Relaxed surfaces of Ti4W10Bi2KRb (P4/nmm)

Miller indices refer to the conventional cell with roughly a = 4.5 Å, c = 37.8 Å. A slab's termination, or an adsorbate's site, needn't be the most stable one. Unless it was free, the lattice is the bulk crystal's, which may come from another functional.

A (113) slab (16 Bi, 8 K, 8 Rb, 32 Ti and 80 W atoms, net moment 20.6 μB), relaxed in r2SCAN+rVV10 with the first 54 atoms held:
144
Lattice="6.3311 0 0 3.1655 38.9004 0 0 0 28.1742" pbc="T T F"
Bi 3.166 9.806 11.859
K 6.331 23.886 12.139
W 1.583 4.579 12.175
W 4.748 4.579 12.175
K 6.331 11.15 12.198
Ti 1.583 17.518 12.168
Ti 4.748 17.518 12.168
W 4.748 30.458 12.162
W 7.914 30.458 12.162
Bi 3.166 25.231 12.478
W 3.166 38.528 12.561
W 6.331 38.524 12.56
Ti 1.583 7.589 12.933
Ti 4.748 7.589 12.933
Rb 3.166 13.746 12.851
W 4.748 33.529 12.935
W 7.914 33.529 12.935
Bi 6.331 15.32 13.247
W 3.166 2.65 13.322
W 6.331 2.657 13.324
W 3.166 28.565 13.317
W 6.331 28.563 13.317
Ti 4.748 36.582 13.703
Ti 7.914 36.582 13.703
W 3.166 5.7 14.09
W 6.331 5.699 14.089
W 3.166 31.607 14.083
W 6.331 31.614 14.085
Bi 3.166 18.944 14.159
W 1.583 0.735 14.472
W 4.748 0.735 14.472
Ti 4.748 26.675 14.474
Ti 7.914 26.675 14.474
Rb 6.331 20.518 14.556
W 3.166 34.636 14.845
W 6.331 34.64 14.847
Bi 6.331 9.033 14.929
W 1.583 3.806 15.245
W 4.748 3.806 15.245
Ti 1.583 16.745 15.238
Ti 4.748 16.745 15.238
K 3.166 23.113 15.209
W 4.748 29.685 15.231
W 7.914 29.685 15.231
K 3.166 10.378 15.267
Bi 6.331 24.458 15.548
W 3.166 37.751 15.63
W 6.331 37.756 15.631
Rb 6.331 12.973 15.921
Ti 1.583 6.816 16.003
Ti 4.748 6.816 16.003
W 4.748 32.756 16.004
W 7.914 32.756 16.004
Bi 3.166 14.547 16.317
Rb 6.331 20.775 6.524
K 3.166 10.379 6.914
Bi 3.166 19.939 7.857
W 3.166 6.949 8.13
W 6.331 7.146 8.18
Ti 4.706 28.767 8.241
Ti 7.956 28.767 8.241
Bi 6.331 10.201 8.309
W 1.586 2.141 8.539
W 4.745 2.141 8.539
K 3.166 25.098 8.68
W 3.166 36.12 8.891
W 6.331 36.169 8.908
W 1.564 5.312 9.137
W 4.767 5.312 9.137
Bi 6.331 26.497 9.101
W 4.952 31.323 9.213
W 7.71 31.323 9.213
Rb 6.331 14.378 9.291
Ti 4.852 18.256 9.345
Ti 7.81 18.256 9.345
W 3.166 0.361 9.47
W 6.331 0.374 9.469
Ti 1.618 8.319 9.77
Ti 4.713 8.319 9.77
W 4.738 34.357 9.843
W 7.924 34.357 9.843
Bi 3.166 16.046 10.137
W 6.331 3.368 10.242
W 3.166 29.439 10.216
W 3.166 3.369 10.25
W 6.331 29.384 10.252
Ti 4.743 37.351 10.653
Ti 7.92 37.351 10.653
W 6.331 6.457 11.024
W 3.166 32.415 10.978
W 3.166 6.443 11.055
W 6.331 32.424 11.058
Bi 6.331 19.843 11.166
Rb 3.166 21.386 11.204
Ti 4.713 27.476 11.335
Ti 7.949 27.476 11.335
W 1.582 1.482 11.443
W 4.749 1.482 11.443
W 3.166 35.415 11.777
W 6.331 35.413 11.772
W 3.166 1.873 16.372
W 6.331 1.868 16.371
W 3.166 27.771 16.352
W 6.331 27.778 16.358
Ti 4.751 35.803 16.749
Ti 7.911 35.803 16.749
W 3.166 30.878 17.118
W 6.331 30.86 17.132
W 3.166 4.87 17.175
W 6.331 4.869 17.164
Bi 6.331 18.278 17.257
W 4.747 38.824 17.544
W 7.915 38.824 17.544
Ti 4.7 25.895 17.683
Ti 7.962 25.895 17.683
W 3.166 33.879 17.96
W 6.331 33.884 17.956
Ti 1.624 16.075 18.095
Ti 4.707 16.075 18.095
Bi 3.166 7.851 18.247
Rb 3.166 19.96 18.176
W 4.73 28.951 18.233
W 7.932 28.951 18.233
W 1.584 2.926 18.303
W 4.747 2.926 18.303
K 6.331 9.262 18.632
W 3.166 36.978 18.699
W 6.331 36.981 18.7
Ti 1.545 5.614 19.14
Ti 4.786 5.614 19.14
W 4.744 31.946 19.061
W 7.918 31.946 19.061
Bi 3.166 24.005 19.166
W 3.166 1.084 19.275
W 6.331 1.095 19.278
W 3.166 27.153 19.329
Bi 6.331 14.254 19.448
W 6.331 27.424 19.467
Ti 4.751 35.072 19.722
Ti 7.911 35.072 19.722
W 3.166 30.113 20.028
W 6.331 30.06 20.034
Rb 3.166 12.994 20.335
K 6.331 24.118 20.75
